Relaxed structures from a DFT study of an O vacancy near the interface of amorphous HfO2 on amorphous InGa3Zn2O8

They can include metastable forms and reference structures, such as a clean host or a free molecule. Learned potentials proposed many of the starting structures, and made any amorphous part.

A periodic cell (Ga30Hf40In10O159Zn20), relaxed in r2SCAN:
259
Lattice="11 0 0 0 11 0 0 0 25.96" pbc="T T T"
O 6.27 8.388 -0.001
Ga 0.841 4.859 0.178
O 0.598 1.332 0.38
Ga 1.792 9.361 0.561
O 4.486 5.748 0.727
O 4.288 10.99 0.673
O 0.52 8.05 0.806
O 10.23 5.842 0.944
O 3.435 8.465 0.923
Zn 4.74 1.898 0.982
In 9.705 2.449 1.091
O 7.652 9.982 1.312
Zn 7.242 0.861 1.715
O 1.793 5.525 1.667
O 7.15 5.87 1.682
Zn 7.053 7.98 1.783
In 9.749 9.839 1.822
O 1.003 10.369 1.94
Ga 1.367 1.295 2.133
O 6.191 2.629 2.127
Zn 5.677 4.585 2.056
Ga 4.496 9.784 2.114
O 3.121 2.032 2.171
Ga 0.464 6.783 2.265
O 9.01 7.819 2.323
O 0.542 3.031 2.378
O 9.298 0.874 2.48
Ga 8.852 5.618 2.51
In 3.435 6.797 2.452
O 8.867 3.73 2.568
Zn 2.576 3.853 2.656
O 5.227 8.091 2.875
O 5.747 0.073 3.031
O 1.657 7.864 3.166
O 4.194 4.918 3.34
O 3.307 10.169 3.475
Zn 7.515 2.852 3.62
O 10.529 5.812 3.555
Zn 4.007 1.017 3.704
Ga 1.463 9.671 3.739
Ga 0.097 4.075 3.872
O 10.284 9.665 3.991
O 1.141 0.764 4.075
O 8.082 6.101 4.235
In 10.053 0.812 4.511
O 1.836 4.303 4.508
In 9.043 7.965 4.481
Ga 6.717 10.682 4.529
Ga 5.455 7.876 4.738
O 7.085 8.913 4.733
O 3.456 6.946 4.843
O 7.992 1.021 4.961
O 10.204 2.969 5.044
O 6.534 3.556 5.071
Ga 3.393 5.09 5.084
O 3.633 1.966 5.271
Ga 7.172 5.187 5.501
O 1.621 9.365 5.614
O 5.83 6.404 5.74
O 5.852 0.301 6.038
In 1.877 1.216 6.044
Ga 2.775 8.068 6.117
Zn 5.019 2.89 6.164
O 9.79 7.898 6.417
O 4.594 8.681 6.386
O 10.786 0.351 6.588
O 3.922 4.505 6.746
Zn 0.001 9.35 6.701
Ga 7.439 1.22 6.801
Ga 10.398 3.428 6.81
O 7.959 5.183 7.174
O 10.52 5.184 7.224
Ga 4.763 10.369 7.161
O 1.019 2.662 7.328
O 3.053 0.02 7.427
Zn 5.679 7.153 7.482
O 6.278 2.43 7.62
O 9.027 2.395 7.618
Ga 9.097 6.634 7.568
O 2.121 7.391 7.696
O 8.276 10.822 7.792
O 7.465 7.676 8.099
Ga 9.866 0.716 8.205
Zn 0.858 5.986 8.214
Ga 3.769 4.676 8.588
O 0.455 9.748 8.658
O 5.809 10.382 8.661
In 7.606 3.8 8.784
Ga 7.48 9.389 8.834
O 4.563 6.411 8.915
Ga 2.234 10.282 8.913
Zn 1.7 2.556 9.041
O 3.758 2.912 9.12
Zn 5.486 1.563 9.192
O 10.219 6.891 9.189
O 2.254 5.44 9.549
Ga 2.892 7.352 9.455
O 3.535 9.112 9.521
O 1.949 0.727 9.979
O 9.895 1.017 10.044
Ga 10.737 8.663 10.009
O 8.972 9.332 10.094
O 7.138 2.17 10.157
In 6.505 6.342 10.211
O 6.466 8.685 10.425
O 9.033 4.098 10.55
O 1.393 7.821 10.601
Ga 4.958 9.838 10.614
O 4.8 0.678 10.717
Ga 9.662 5.848 10.697
O 1.223 3.094 10.805
Ga 8.268 0.962 10.999
Zn 0.464 0.387 11.12
In 3.31 1.985 11.215
O 8.305 6.866 11.262
Ga 1.898 4.785 11.44
O 3.61 4.036 11.642
Ga 7.968 8.779 11.647
Zn 7.417 3.538 11.694
O 0.087 5.335 11.714
O 5.194 6.631 11.838
O 0.09 9.559 11.844
In 10.364 3.096 12.053
O 7.624 10.678 12.148
O 4.567 9.345 12.336
O 8.408 2.051 12.54
Ga 1.188 8.017 12.492
Ga 4.769 5.055 12.556
O 0.05 1.24 12.821
O 2.188 6.31 12.833
O 2.9 0.936 12.956
O 6.268 4.106 13.021
Zn 5.738 8.035 13.151
O 1.332 3.683 13.361
O 10.66 7.4 13.443
O 7.631 8.292 13.377
Zn 10.403 10.367 13.466
Zn 3.535 10.191 13.612
O 9.743 4.181 13.807
Hf 0.288 5.503 13.887
O 2.158 8.615 14.044
Hf 7.425 0.773 14.074
Hf 1.616 1.891 14.127
O 4.309 5.219 14.386
Zn 8.956 7.474 14.509
O 5.751 1.999 14.72
Hf 3.213 6.92 14.716
O 8.945 10.665 14.709
O 4.96 7.925 14.939
O 0.547 10.771 15.045
Hf 5.735 3.986 15.075
O 8.486 2.122 15.335
O 6.138 10.59 15.269
O 1.688 5.667 15.379
O 3.078 2.443 15.509
O 3.317 10.567 15.507
O 7.326 5.043 15.604
O 10.084 5.943 15.612
O 0.447 2.155 15.78
Hf 9.133 4.083 15.805
Hf 9.956 0.84 16.1
Hf 4.62 0.961 16.12
O 7.98 7.884 16.139
Hf 1.594 9.451 16.148
Hf 6.186 8.838 16.416
O 2.737 7.681 16.602
O 0.015 8.105 16.704
O 10.965 4.107 17.046
O 5.41 3.936 17.057
Hf 0.686 6.196 17.08
Hf 1.847 2.988 17.158
O 5.492 7.165 17.545
O 10.11 10.376 17.495
O 5.96 1.194 17.618
O 8.45 4.258 17.722
Hf 9.146 8.483 17.736
Hf 6.854 5.603 17.818
O 9.532 1.824 17.879
O 3.503 1.86 17.895
O 4.947 9.699 17.91
O 7.495 9.675 17.903
O 2.15 10.119 17.881
O 2.187 4.824 18.018
Hf 3.701 8.068 18.437
O 1.053 1.804 18.581
O 8.242 6.836 18.679
Hf 5.277 2.823 18.818
Hf 10.068 3.636 18.898
O 10.756 5.76 18.904
O 1.666 7.514 18.984
Hf 6.407 10.92 19.213
Hf 10.066 0.409 19.253
Hf 2.671 0.502 19.323
O 6.094 4.745 19.444
O 10.139 8.433 19.542
O 3.846 6.439 19.67
O 6.92 2.082 19.801
Hf 1.783 5.622 19.923
O 4.627 0.927 19.995
O 3.257 9.414 20.088
O 8.354 10.798 20.113
O 0.774 10.78 20.17
O 0.728 3.908 20.336
O 8.864 4.519 20.266
O 4.175 3.439 20.434
Hf 9.46 6.499 20.444
O 9.86 2.074 20.458
Hf 0.969 8.769 20.508
O 6.128 9.743 20.93
O 2.355 1.599 21.141
Hf 4.735 5.319 21.188
Hf 7.603 3.263 21.276
O 0.404 6.793 21.267
O 8.051 7.69 21.313
Hf 0.552 2.292 21.532
O 2.655 5.601 21.75
Hf 8.091 9.633 21.807
Hf 4.361 9.049 21.869
O 10.252 9.486 21.927
Hf 4.199 2.009 22.005
O 6.632 4.904 21.992
O 5.282 7.183 22.012
O 2.272 8.446 22.152
O 6.214 2.144 22.5
O 9.131 5.725 22.472
O 4.216 10.965 22.528
O 8.691 2.811 22.928
O 4.226 3.972 22.902
Hf 7.226 6.686 22.941
O 0.467 3.476 23.131
Hf 1.615 6.77 23.076
O 0.419 0.935 23.233
O 7.167 8.72 23.479
O 8.651 10.767 23.492
Hf 10.64 10.159 23.739
Hf 9.647 4.375 23.858
O 3.155 1.717 24.029
O 0.302 8.211 23.959
O 4.258 8.925 24.019
Hf 7.088 2.21 24.4
O 3.081 6.363 24.407
O 0.29 5.797 24.509
O 5.769 5.967 24.457
Hf 3.912 10.864 24.565
O 6.055 0.32 24.686
Hf 1.253 2.177 24.672
O 8.443 6.613 24.727
Hf 4.119 4.486 24.786
O 8.013 3.945 25.04
O 1.914 10.302 24.966
Hf 7.471 9.96 25.144
O 5.406 3.011 25.4
Hf 10.166 7.368 25.392
Hf 4.615 7.457 25.358
O 10.652 3.501 25.525
O 2.309 3.825 25.481
O 9.58 9.426 25.514
Zn 7.185 5.497 25.788
O 8.188 1.302 25.888

A periodic cell (Ga30Hf40In10O159Zn20, charge +1, net moment 1 μB), relaxed in r2SCAN:
259
Lattice="11 0 0 0 11 0 0 0 25.96" pbc="T T T"
O 6.301 8.39 0.006
Ga 0.876 4.846 0.179
O 0.616 1.297 0.339
Ga 1.819 9.336 0.537
O 4.519 5.735 0.723
O 4.279 10.976 0.651
O 0.554 8.026 0.803
O 10.271 5.826 0.938
O 3.459 8.449 0.902
Zn 4.771 1.877 0.969
In 9.724 2.43 1.06
O 7.701 9.954 1.333
Zn 7.283 0.845 1.711
O 1.829 5.504 1.669
O 7.176 5.851 1.702
Zn 7.077 7.963 1.784
In 9.791 9.807 1.822
O 1.041 10.345 1.921
Ga 1.397 1.271 2.089
O 3.151 2.01 2.149
O 6.23 2.615 2.121
Zn 5.7 4.562 2.059
Ga 4.503 9.762 2.084
O 0.584 3.01 2.331
Ga 0.507 6.769 2.263
O 9.033 7.776 2.325
In 3.468 6.767 2.436
O 9.349 0.858 2.454
Ga 8.891 5.615 2.506
O 8.938 3.721 2.57
Zn 2.603 3.823 2.648
O 5.238 8.071 2.857
O 5.765 0.054 2.964
O 1.706 7.852 3.15
O 4.214 4.882 3.339
O 3.354 10.149 3.483
Zn 7.56 2.855 3.6
O 10.575 5.806 3.551
Zn 4.048 1.008 3.675
Ga 1.512 9.656 3.72
Ga 0.104 4.049 3.809
O 1.181 0.745 4.037
O 10.305 9.634 3.994
O 8.158 6.046 4.273
Ga 6.742 10.639 4.442
In 10.092 0.797 4.478
O 1.838 4.25 4.511
In 9.054 7.939 4.476
Ga 5.446 7.874 4.715
O 7.097 8.879 4.702
O 3.463 6.901 4.84
O 8.016 0.972 4.9
O 10.242 2.959 5.016
O 6.597 3.539 5.077
Ga 3.39 5.047 5.074
O 3.692 1.973 5.241
Ga 7.178 5.183 5.507
O 1.618 9.31 5.594
O 5.861 6.42 5.716
O 5.861 0.24 5.956
In 1.921 1.236 5.987
Zn 5.06 2.905 6.142
Ga 2.77 8.023 6.099
O 4.585 8.647 6.382
O 10.849 0.347 6.528
O 9.714 7.885 6.457
Zn 10.977 9.333 6.619
Ga 7.446 1.094 6.715
Ga 10.515 3.402 6.765
O 3.973 4.524 6.752
Ga 4.742 10.358 7.094
O 1.141 2.708 7.291
O 7.774 5.245 7.289
O 3.038 0.01 7.385
O 10.396 5.113 7.391
O 9.169 2.311 7.549
Zn 5.632 7.103 7.46
O 6.35 2.359 7.556
Ga 9.022 6.638 7.625
O 2.116 7.374 7.699
O 8.331 10.78 7.742
Ga 9.971 0.599 8.193
Zn 0.787 6.031 8.229
O 7.373 7.666 8.294
In 7.825 3.573 8.566
Ga 3.76 4.671 8.596
O 0.366 9.837 8.631
O 5.799 10.446 8.584
Ga 7.432 9.481 8.852
Ga 2.198 10.289 8.867
Zn 1.686 2.516 9.043
O 4.668 6.348 9.007
Zn 5.544 1.517 9.145
O 3.797 2.902 9.101
O 10.142 6.986 9.207
O 2.23 5.475 9.537
Ga 2.854 7.363 9.466
O 3.518 9.119 9.489
O 1.995 0.713 9.985
O 9.992 1.096 10.017
Ga 10.643 8.76 10.012
O 7.209 2.215 10.095
O 8.896 9.548 10.117
In 6.568 6.697 10.246
O 8.032 4.837 10.273
O 6.418 8.881 10.511
O 1.324 7.891 10.563
O 4.865 0.718 10.725
Ga 9.506 5.988 10.715
Ga 4.843 9.897 10.663
O 1.243 3.086 10.814
Ga 8.358 1.014 10.941
Zn 0.536 0.437 11.179
In 3.388 2.079 11.15
O 8.34 7.185 11.345
Ga 1.839 4.824 11.413
O 3.589 4.143 11.573
O 10.85 5.156 11.603
Zn 7.335 3.553 11.715
Ga 7.926 9.019 11.743
O 0.005 9.605 11.83
O 5.354 6.58 11.906
In 10.505 3.013 12.247
O 7.58 10.877 12.177
O 4.393 9.297 12.333
O 8.572 2.187 12.397
Ga 1.105 8.065 12.458
Ga 4.821 5.004 12.559
O 2.009 6.316 12.736
O 3.072 1.1 12.921
O 0.243 1.171 12.971
O 6.082 3.79 13.089
Zn 5.675 8.078 13.166
O 1.289 3.726 13.383
O 10.563 7.405 13.373
O 7.534 8.476 13.455
Zn 10.348 10.403 13.483
Zn 3.422 10.263 13.579
O 9.654 4.213 13.808
Hf 0.177 5.53 13.874
O 2.091 8.636 14.007
Hf 7.359 0.842 14.109
Hf 1.891 1.998 14.214
O 4.223 5.277 14.307
Zn 8.941 7.628 14.485
Hf 3.119 6.938 14.665
O 8.834 10.722 14.704
O 4.877 7.92 14.928
O 5.703 1.889 14.954
Hf 5.325 3.834 15.216
O 0.243 10.469 15.172
O 6.135 10.505 15.211
O 8.517 2.153 15.303
O 1.596 5.718 15.312
O 2.978 10.925 15.357
O 3.196 2.892 15.519
O 7.045 4.936 15.621
O 9.997 5.952 15.601
Hf 8.901 4.161 15.743
O 0.692 1.895 15.844
Hf 9.948 0.834 16.097
O 8.011 7.879 16.151
Hf 1.53 9.419 16.178
Hf 4.692 0.606 16.3
Hf 6.176 8.745 16.346
O 2.676 7.657 16.57
O 10.957 8.088 16.797
O 10.945 4.032 16.958
Hf 0.599 6.158 17.044
Hf 1.866 2.986 17.21
O 5.284 3.985 17.203
O 4.694 9.77 17.401
O 5.468 7.202 17.578
O 9.914 10.397 17.551
O 6.028 1.159 17.715
O 8.412 4.292 17.703
Hf 9.063 8.488 17.811
O 3.502 1.767 17.869
O 9.564 1.851 17.869
Hf 6.776 5.572 17.854
O 2.079 10.121 17.899
O 2.136 4.853 17.988
O 7.308 9.587 18.011
Hf 3.655 8.072 18.405
O 1.054 1.792 18.666
O 8.179 6.817 18.71
Hf 5.277 2.788 18.873
Hf 10.063 3.649 18.855
O 10.73 5.756 18.871
O 1.676 7.551 19.029
Hf 10.166 0.469 19.249
Hf 6.565 0.015 19.362
Hf 2.7 0.474 19.356
O 6.109 4.712 19.512
O 3.842 6.414 19.633
O 10.1 8.395 19.585
O 6.98 2.092 19.847
Hf 1.789 5.646 19.911
O 4.68 0.936 20.017
O 3.482 9.435 19.994
O 8.855 4.505 20.229
O 0.821 10.74 20.197
O 8.468 10.813 20.161
O 0.736 3.931 20.303
O 4.155 3.428 20.444
Hf 9.441 6.463 20.443
O 9.875 2.103 20.47
Hf 0.888 8.742 20.548
O 6.223 9.791 21.005
O 2.378 1.59 21.145
Hf 4.74 5.315 21.187
Hf 7.641 3.289 21.32
O 0.395 6.755 21.281
O 8.08 7.679 21.342
Hf 0.581 2.336 21.517
O 2.67 5.594 21.735
Hf 4.415 9.045 21.846
Hf 8.172 9.617 21.858
Hf 4.212 2.009 22.033
O 6.628 4.896 22.027
O 5.318 7.182 21.995
O 10.313 9.453 21.972
O 2.319 8.429 22.074
O 9.122 5.663 22.443
O 6.228 2.141 22.511
O 4.224 10.955 22.516
O 4.237 3.975 22.908
Hf 7.254 6.665 22.949
O 8.7 2.814 22.973
O 0.477 3.493 23.125
Hf 1.657 6.764 23.07
O 0.45 0.943 23.214
O 7.256 8.694 23.523
O 8.717 10.762 23.519
Hf 10.719 10.163 23.781
Hf 9.649 4.391 23.901
O 3.18 1.707 24.025
O 0.366 8.201 23.969
O 4.291 8.909 24
Hf 7.105 2.189 24.409
O 3.119 6.357 24.398
O 0.331 5.787 24.502
O 5.811 5.962 24.468
Hf 3.929 10.845 24.548
O 6.073 0.297 24.678
Hf 1.272 2.185 24.65
O 8.517 6.503 24.712
Hf 4.147 4.481 24.795
O 1.917 10.27 24.931
O 8.052 3.888 25.122
Hf 7.518 9.968 25.166
Hf 4.655 7.455 25.349
O 5.427 2.998 25.399
Hf 10.209 7.349 25.385
O 10.692 3.49 25.522
O 2.342 3.817 25.478
O 9.628 9.401 25.525
Zn 7.208 5.463 25.806
O 8.206 1.239 25.88

A periodic cell (Ga30Hf40In10O159Zn20, charge +1, net moment 1 μB), relaxed in r2SCAN:
259
Lattice="11 0 0 0 11 0 0 0 25.96" pbc="T T T"
O 6.294 8.39 0.009
Ga 0.873 4.848 0.174
O 0.617 1.304 0.349
Ga 1.816 9.346 0.546
O 4.52 5.739 0.73
O 4.298 10.976 0.664
O 0.512 8.069 0.838
O 10.276 5.838 0.94
O 3.454 8.451 0.909
Zn 4.776 1.879 0.973
In 9.727 2.427 1.069
O 7.705 9.948 1.332
Zn 7.288 0.836 1.725
O 1.829 5.514 1.663
O 7.177 5.849 1.712
Zn 7.073 7.965 1.783
In 9.794 9.794 1.824
O 1.053 10.36 1.937
Zn 5.695 4.563 2.048
Ga 1.401 1.278 2.098
O 6.226 2.617 2.138
Ga 4.512 9.766 2.097
O 3.155 2.014 2.158
O 0.584 3.013 2.341
Ga 0.508 6.773 2.268
In 3.471 6.77 2.434
O 9.012 7.766 2.356
O 9.346 0.852 2.464
Ga 8.888 5.624 2.527
O 8.939 3.727 2.574
Zn 2.598 3.831 2.642
O 5.241 8.071 2.866
O 5.78 0.053 2.996
O 1.712 7.851 3.16
O 4.214 4.884 3.34
O 3.36 10.157 3.492
Zn 7.555 2.879 3.604
O 10.577 5.806 3.554
Zn 4.057 1.017 3.683
Ga 1.519 9.662 3.723
Ga 0.101 4.049 3.821
O 10.306 9.63 3.995
O 1.179 0.752 4.056
O 8.172 6.027 4.321
In 10.09 0.787 4.486
O 1.839 4.254 4.51
In 9.05 7.938 4.498
Ga 6.742 10.643 4.489
Ga 5.454 7.854 4.722
O 7.091 8.877 4.731
O 3.478 6.903 4.849
O 8.029 0.959 4.942
O 10.228 2.949 5.015
O 6.617 3.522 5.111
Ga 3.395 5.044 5.071
O 3.698 1.973 5.256
Ga 7.197 5.162 5.565
O 1.627 9.331 5.595
O 5.868 6.398 5.729
O 5.87 0.262 6
In 1.921 1.239 5.997
Ga 2.77 8.033 6.093
Zn 5.071 2.891 6.17
O 4.585 8.658 6.381
O 9.741 7.886 6.464
O 10.838 0.346 6.553
Zn 10.995 9.334 6.637
O 3.966 4.512 6.745
Ga 7.467 1.135 6.755
Ga 10.478 3.395 6.765
Ga 4.747 10.361 7.118
O 1.114 2.71 7.279
O 10.413 5.128 7.313
O 3.043 0.02 7.398
O 7.808 5.204 7.354
Zn 5.631 7.139 7.45
O 9.142 2.312 7.58
O 6.36 2.384 7.602
Ga 9.025 6.645 7.63
O 2.078 7.398 7.68
O 8.317 10.783 7.782
Ga 9.955 0.593 8.217
Zn 0.788 6.012 8.196
O 7.385 7.677 8.192
Ga 3.727 4.686 8.577
O 0.373 9.837 8.644
O 5.797 10.414 8.616
In 7.849 3.586 8.715
Ga 7.439 9.434 8.838
O 4.561 6.409 8.934
Ga 2.199 10.317 8.885
Zn 1.651 2.569 9.035
Zn 5.517 1.537 9.149
O 3.76 2.923 9.093
O 10.167 6.941 9.2
Ga 2.829 7.374 9.44
O 2.211 5.475 9.518
O 3.496 9.13 9.497
O 1.941 0.757 9.964
O 9.909 1.038 10.05
Ga 10.688 8.732 10.017
O 8.914 9.385 10.113
O 7.129 2.203 10.164
In 6.423 6.587 10.217
O 8.872 4.192 10.52
O 6.406 8.782 10.461
O 1.338 7.881 10.57
Ga 4.873 9.882 10.638
O 4.796 0.706 10.682
Ga 9.59 5.903 10.701
O 1.177 3.133 10.785
Ga 8.278 0.985 10.986
In 3.348 2.076 11.139
Zn 0.505 0.472 11.186
O 8.229 6.926 11.252
Ga 1.849 4.842 11.438
O 3.575 4.128 11.579
O 0.005 5.335 11.678
Ga 7.923 8.872 11.682
Zn 7.394 3.564 11.785
O 0.05 9.622 11.823
O 5.198 6.64 11.893
In 10.387 3.092 12.108
O 7.555 10.748 12.138
O 4.464 9.364 12.344
O 8.469 2.069 12.514
Ga 1.139 8.079 12.476
Ga 4.788 5.034 12.561
O 2.097 6.37 12.778
O 2.982 1.088 12.9
O 0.155 1.267 12.929
O 6.093 3.868 13.074
Zn 5.682 8.092 13.172
O 1.284 3.771 13.338
O 10.59 7.449 13.391
O 7.581 8.335 13.384
Zn 10.351 10.425 13.456
Zn 3.431 10.282 13.578
O 9.634 4.243 13.744
Hf 0.192 5.552 13.86
O 2.119 8.667 14.02
Hf 7.388 0.838 14.071
Hf 1.819 2.054 14.164
O 4.221 5.267 14.325
Zn 8.968 7.602 14.514
Hf 3.137 6.944 14.668
O 8.844 10.703 14.689
O 5.718 1.883 14.903
O 4.903 7.913 14.934
O 0.279 10.511 15.132
Hf 5.338 3.829 15.2
O 6.14 10.486 15.211
O 8.525 2.148 15.302
O 1.605 5.725 15.315
O 3.026 10.874 15.386
O 3.184 2.873 15.484
O 7.056 4.928 15.611
O 9.996 5.947 15.583
Hf 8.911 4.154 15.72
O 0.676 1.925 15.823
Hf 9.953 0.833 16.082
O 8.007 7.878 16.152
Hf 1.538 9.431 16.16
Hf 4.717 0.609 16.274
Hf 6.178 8.749 16.367
O 2.683 7.674 16.573
O 10.956 8.085 16.775
O 10.95 4.043 16.949
Hf 0.606 6.159 17.038
Hf 1.88 2.987 17.187
O 5.288 3.982 17.186
O 4.727 9.786 17.456
O 9.941 10.393 17.533
O 5.468 7.2 17.587
O 6.044 1.173 17.701
O 8.423 4.292 17.683
Hf 6.785 5.572 17.841
Hf 9.079 8.487 17.803
O 3.512 1.776 17.857
O 9.57 1.848 17.859
O 2.088 10.11 17.897
O 2.142 4.849 17.985
O 7.336 9.593 18.007
Hf 3.653 8.084 18.403
O 1.064 1.791 18.644
O 8.189 6.815 18.704
Hf 10.069 3.649 18.842
Hf 5.278 2.789 18.86
O 10.736 5.755 18.87
O 1.673 7.548 19.023
Hf 10.161 0.466 19.239
Hf 6.557 0.011 19.341
Hf 2.699 0.479 19.337
O 6.112 4.714 19.497
O 3.84 6.42 19.634
O 10.107 8.399 19.581
O 6.976 2.091 19.846
Hf 1.79 5.644 19.906
O 4.677 0.934 20.006
O 3.452 9.435 20.009
O 8.86 4.504 20.223
O 0.816 10.748 20.192
O 8.463 10.815 20.154
O 0.739 3.928 20.302
O 4.162 3.429 20.44
Hf 9.445 6.465 20.438
O 9.88 2.101 20.459
Hf 0.902 8.747 20.539
O 6.215 9.786 20.989
O 2.38 1.588 21.141
Hf 4.74 5.319 21.177
Hf 7.641 3.29 21.311
O 0.396 6.76 21.279
O 8.081 7.679 21.34
Hf 0.583 2.329 21.511
O 2.67 5.593 21.734
Hf 4.412 9.049 21.846
Hf 8.165 9.62 21.848
Hf 4.214 2.01 22.024
O 6.628 4.901 22.017
O 5.313 7.183 21.997
O 10.309 9.45 21.971
O 2.317 8.431 22.083
O 9.12 5.665 22.448
O 6.229 2.146 22.514
O 4.232 10.958 22.521
O 4.236 3.974 22.905
Hf 7.248 6.668 22.947
O 8.704 2.808 22.964
O 0.48 3.486 23.125
Hf 1.657 6.766 23.065
O 0.451 0.94 23.217
O 7.236 8.702 23.512
O 8.709 10.763 23.515
Hf 10.71 10.163 23.773
Hf 9.657 4.381 23.886
O 3.183 1.71 24.029
O 0.379 8.208 23.982
O 4.286 8.913 24.005
Hf 7.107 2.195 24.408
O 3.116 6.354 24.4
O 0.328 5.788 24.498
O 5.808 5.963 24.471
Hf 3.937 10.85 24.553
O 6.077 0.303 24.683
Hf 1.274 2.18 24.653
O 8.506 6.542 24.717
Hf 4.146 4.479 24.788
O 1.926 10.284 24.947
O 8.047 3.908 25.098
Hf 7.514 9.962 25.159
Hf 4.649 7.456 25.348
O 5.429 3.003 25.407
Hf 10.21 7.35 25.383
O 10.687 3.492 25.525
O 2.34 3.817 25.481
O 9.619 9.404 25.518
Zn 7.217 5.479 25.808
O 8.203 1.258 25.894
